Relaxed point defects in Li2CdSe2 (P42/nmc)

Each is one defect in a periodic cell, named by the atoms that it adds and removes. Nearby atoms may have rearranged, and its site needn't be the most stable one. Unless it was free, the lattice is the bulk crystal's, which may come from another functional.

One interstitial Li atom (Cd20Li41Se40, charge +1), relaxed in r2SCAN+rVV10:
101
Lattice="4.2589 12.7767 0 12.7767 -4.2589 0 4.2589 4.2589 -12.1679" pbc="T T T"
Cd 12.778 4.251 -12.166
Cd 12.82 8.503 -12.166
Se 12.81 2.127 -10.56
Se 17.117 2.13 -10.62
Se 8.447 6.378 -10.62
Se 12.755 6.378 -10.557
Se 8.528 2.081 -10.523
Se 17.034 6.423 -10.523
Se 12.777 10.625 -10.544
Se 8.513 10.666 -10.515
Se 17.046 10.655 -10.546
Se 8.532 14.874 -10.518
Li 10.675 2.118 -9.298
Li 14.952 2.14 -9.328
Li 10.611 6.381 -9.324
Li 14.886 6.397 -9.293
Li 10.656 10.644 -9.286
Li 14.912 10.644 -9.302
Li 19.165 10.645 -9.291
Li 6.382 10.654 -9.267
Li 10.659 14.891 -9.271
Li 6.393 6.39 -9.154
Li 12.789 0.003 -8.95
Li 4.283 4.241 -8.948
Li 8.507 4.227 -8.942
Li 12.78 4.253 -8.946
Li 17.05 4.28 -8.941
Li 8.492 8.526 -8.938
Li 12.763 8.502 -8.943
Li 17.023 8.542 -8.928
Li 12.788 12.74 -8.926
Li 8.517 12.77 -8.907
Se 14.926 0.024 -7.726
Se 6.39 4.261 -7.683
Se 10.641 4.258 -7.717
Se 14.919 4.256 -7.713
Se 6.38 8.516 -7.67
Se 10.622 8.505 -7.713
Se 14.891 8.515 -7.699
Se 6.379 12.773 -7.694
Se 10.653 12.768 -7.69
Se 14.921 12.776 -7.701
Cd 14.915 -2.103 -6.119
Cd 6.41 2.116 -6.083
Cd 10.669 2.132 -6.091
Cd 14.917 2.141 -6.083
Cd 10.653 6.38 -6.091
Cd 14.921 6.388 -6.083
Cd 10.623 10.627 -6.082
Cd 14.893 10.647 -6.099
Cd 6.382 10.662 -6.06
Cd 6.385 6.383 -6.04
Se 12.784 -2.137 -4.491
Se 4.261 2.127 -4.483
Se 8.531 2.13 -4.476
Se 12.793 2.104 -4.459
Se 8.532 6.394 -4.462
Se 12.781 6.362 -4.479
Se 12.77 10.628 -4.483
Se 4.249 6.371 -4.437
Se 17.038 6.388 -4.443
Se 8.508 10.658 -4.446
Li 8.519 -0.01 -3.266
Li 12.763 -0.026 -3.229
Li 4.287 4.238 -3.219
Li 12.787 4.24 -3.227
Li 8.551 4.262 -3.241
Li 4.258 8.511 -3.214
Li 8.51 8.522 -3.218
Li 12.747 8.496 -3.25
Li 17.008 8.527 -3.227
Li 8.532 12.792 -3.223
Li 2.13 2.13 -3.011
Li 10.636 -2.136 -2.903
Li 6.407 2.14 -2.895
Li 10.653 2.134 -2.885
Li 6.404 6.413 -2.864
Li 10.657 6.388 -2.868
Li 14.894 6.367 -2.873
Li 10.652 10.645 -2.88
Li 14.908 2.09 -2.838
Li 6.384 10.687 -2.837
Se 6.415 0.011 -1.651
Se 10.622 -0.007 -1.655
Se 14.907 4.235 -1.61
Se 6.433 4.265 -1.644
Se 10.664 4.253 -1.626
Se 6.385 8.547 -1.606
Se 10.635 8.524 -1.625
Se 14.864 8.517 -1.648
Se 2.123 0.077 -1.548
Se 2.136 4.183 -1.547
Cd 4.374 -0.142 -0.002
Cd 12.658 0.126 -0.001
Li 2.132 2.126 0
Cd 12.781 4.288 -0.002
Cd 4.395 4.37 0
Cd 16.898 8.393 -0.001
Cd 4.256 8.508 -0.004
Cd 8.514 8.469 -0.003
Cd 12.738 8.516 0.001

Li in place of one Cd atom (Cd19Li41Se40, charge -1), relaxed in r2SCAN+rVV10:
100
Lattice="4.2589 12.7767 0 12.7767 -4.2589 0 4.2589 4.2589 -12.1679" pbc="T T T"
Cd 17.033 4.196 -12.153
Cd 8.515 12.828 -12.154
Se 17.045 2.109 -10.569
Se 8.538 6.384 -10.553
Se 17.045 6.375 -10.562
Se 12.774 10.641 -10.55
Se 17.025 10.642 -10.55
Se 8.518 10.652 -10.566
Se 8.516 14.923 -10.575
Se 8.531 2.125 -10.548
Se 12.778 2.124 -10.546
Se 12.794 6.383 -10.55
Li 10.653 2.128 -9.303
Li 14.934 2.131 -9.336
Li 6.378 6.394 -9.338
Li 10.659 6.39 -9.305
Li 14.926 6.383 -9.299
Li 14.904 10.646 -9.299
Li 19.185 10.645 -9.336
Li 6.394 10.652 -9.302
Li 10.637 10.658 -9.306
Li 10.627 14.905 -9.344
Li 4.259 4.255 -9.056
Li 12.787 -0.006 -8.954
Li 12.782 4.246 -8.951
Li 17.038 4.184 -8.991
Li 8.509 4.256 -8.96
Li 8.511 8.519 -8.961
Li 12.777 8.513 -8.952
Li 17.039 8.511 -8.956
Li 8.515 12.849 -8.996
Li 12.774 12.781 -8.952
Se 14.923 0 -7.711
Se 6.372 4.262 -7.717
Se 10.643 4.26 -7.704
Se 14.908 4.269 -7.698
Se 6.385 8.529 -7.701
Se 10.643 8.519 -7.708
Se 14.904 8.519 -7.701
Se 6.391 12.775 -7.703
Se 10.643 12.772 -7.708
Se 14.908 12.773 -7.701
Cd 2.133 2.134 -6.084
Cd 6.389 2.136 -6.1
Cd 10.651 2.13 -6.086
Cd 14.914 2.129 -6.099
Cd 6.391 6.39 -6.1
Cd 10.651 6.394 -6.083
Cd 14.915 6.393 -6.068
Cd 14.915 10.646 -6.067
Cd 6.389 10.655 -6.07
Cd 10.648 10.652 -6.081
Se 12.783 -2.153 -4.455
Se 4.269 2.116 -4.468
Se 8.519 2.12 -4.47
Se 12.781 2.121 -4.47
Se 4.263 6.383 -4.468
Se 8.517 6.38 -4.467
Se 12.773 6.387 -4.464
Se 8.524 10.64 -4.46
Se 12.775 10.637 -4.464
Se 17.037 6.398 -4.449
Li 8.513 -0.01 -3.21
Li 12.776 -0.015 -3.216
Li 4.249 4.247 -3.222
Li 8.517 4.251 -3.219
Li 12.786 4.256 -3.22
Li 4.259 8.519 -3.215
Li 8.521 8.512 -3.209
Li 12.851 8.515 -3.172
Li 8.444 12.768 -3.176
Li 17.035 8.512 -3.115
Li 6.381 2.118 -2.87
Li 10.651 2.139 -2.87
Li 14.911 2.131 -2.872
Li 6.388 6.383 -2.871
Li 10.657 6.405 -2.864
Li 10.648 10.65 -2.86
Li 10.65 -2.143 -2.828
Li 2.135 2.109 -2.834
Li 14.91 6.412 -2.827
Li 6.392 10.664 -2.827
Se 6.38 0.002 -1.606
Se 10.648 0.02 -1.62
Se 2.127 4.269 -1.624
Se 6.388 4.253 -1.622
Se 10.646 4.27 -1.621
Se 14.906 4.252 -1.624
Se 6.387 8.503 -1.618
Se 10.656 8.524 -1.605
Se 14.927 8.523 -1.596
Se 6.368 12.778 -1.599
Li 0.002 0.002 -0.001
Cd 4.201 -0.006 -0.018
Cd 8.513 -0.013 -0.003
Cd 12.78 4.249 0
Cd 4.252 4.256 -0.002
Cd 8.516 4.251 -0.002
Cd 8.52 8.516 -0.003
Cd 12.832 8.511 -0.017

One Li vacancy (Cd20Li39Se40, charge -1), loosely relaxed in r2SCAN+rVV10:
99
Lattice="4.2589 12.7767 0 12.7767 -4.2589 0 4.2589 4.2589 -12.1679" pbc="T T T"
Cd 12.789 4.237 -12.154
Cd 8.496 8.47 -12.163
Cd 12.776 8.513 -12.166
Cd 17.054 8.555 -12.158
Cd 12.759 12.788 -12.155
Cd 8.507 4.243 -12.146
Cd 17.04 12.779 -12.144
Cd 4.252 4.25 -12.043
Se 17.039 2.231 -10.642
Se 17.045 6.416 -10.558
Se 8.518 10.61 -10.562
Se 8.522 14.79 -10.646
Se 8.493 2.126 -10.522
Se 12.813 2.124 -10.521
Se 8.488 6.363 -10.523
Se 12.783 6.384 -10.544
Se 12.783 10.645 -10.545
Se 17.077 10.665 -10.519
Li 15.009 2.019 -9.304
Li 10.652 2.129 -9.317
Li 6.293 6.281 -9.304
Li 10.639 6.376 -9.308
Li 14.921 6.387 -9.294
Li 6.393 10.65 -9.288
Li 10.64 10.654 -9.298
Li 14.922 10.663 -9.305
Li 19.273 10.759 -9.3
Li 10.55 15.018 -9.308
Li 17.038 4.24 -8.982
Li 8.511 12.786 -8.982
Li 12.824 0.002 -8.852
Li 8.465 4.249 -8.855
Li 12.803 4.235 -8.94
Li 8.49 8.491 -8.947
Li 12.775 8.515 -8.941
Li 17.059 8.537 -8.943
Li 12.748 12.793 -8.939
Se 15.005 0.001 -7.705
Se 6.276 4.259 -7.716
Se 10.658 4.257 -7.702
Se 14.921 4.258 -7.69
Se 6.373 8.516 -7.688
Se 10.636 8.517 -7.701
Se 14.91 8.525 -7.698
Se 6.4 12.791 -7.686
Se 10.626 12.785 -7.694
Se 14.888 12.777 -7.697
Cd 14.92 -2.068 -6.101
Cd 10.641 2.131 -6.083
Cd 14.92 2.077 -6.114
Cd 6.377 2.192 -6.111
Cd 6.393 6.336 -6.117
Cd 10.656 6.388 -6.083
Cd 14.92 6.384 -6.078
Cd 6.395 10.655 -6.079
Cd 10.644 10.664 -6.083
Cd 14.914 10.652 -6.072
Se 12.784 -2.148 -4.456
Se 8.507 2.124 -4.467
Se 12.779 2.127 -4.478
Se 4.269 6.394 -4.469
Se 8.523 6.376 -4.469
Se 12.782 6.393 -4.457
Se 12.776 10.634 -4.456
Se 4.262 2.106 -4.449
Se 17.041 6.402 -4.445
Se 8.522 10.636 -4.445
Li 8.517 -0.002 -3.218
Li 12.774 -0.005 -3.231
Li 4.254 4.256 -3.233
Li 8.517 4.251 -3.213
Li 12.782 4.253 -3.224
Li 4.262 8.519 -3.228
Li 8.515 8.501 -3.216
Li 12.793 8.515 -3.187
Li 17.037 8.517 -3.167
Li 8.499 12.765 -3.189
Li 2.137 2.125 -2.855
Li 6.381 2.123 -2.869
Li 14.917 2.135 -2.908
Li 10.646 2.153 -2.884
Li 6.387 6.373 -2.887
Li 10.646 6.4 -2.865
Li 10.648 10.65 -2.859
Li 10.658 -2.125 -2.847
Li 14.915 6.401 -2.848
Li 6.389 10.651 -2.845
Se 14.895 4.246 -1.65
Se 2.137 4.282 -1.651
Se 6.388 0 -1.598
Se 10.634 0.033 -1.643
Se 6.383 4.252 -1.611
Se 10.654 4.275 -1.611
Se 6.4 8.494 -1.643
Se 10.646 8.526 -1.599
Se 14.916 8.526 -1.591
Se 6.373 12.778 -1.588
Cd 12.777 0.034 -0.033
Cd 4.254 8.467 -0.037
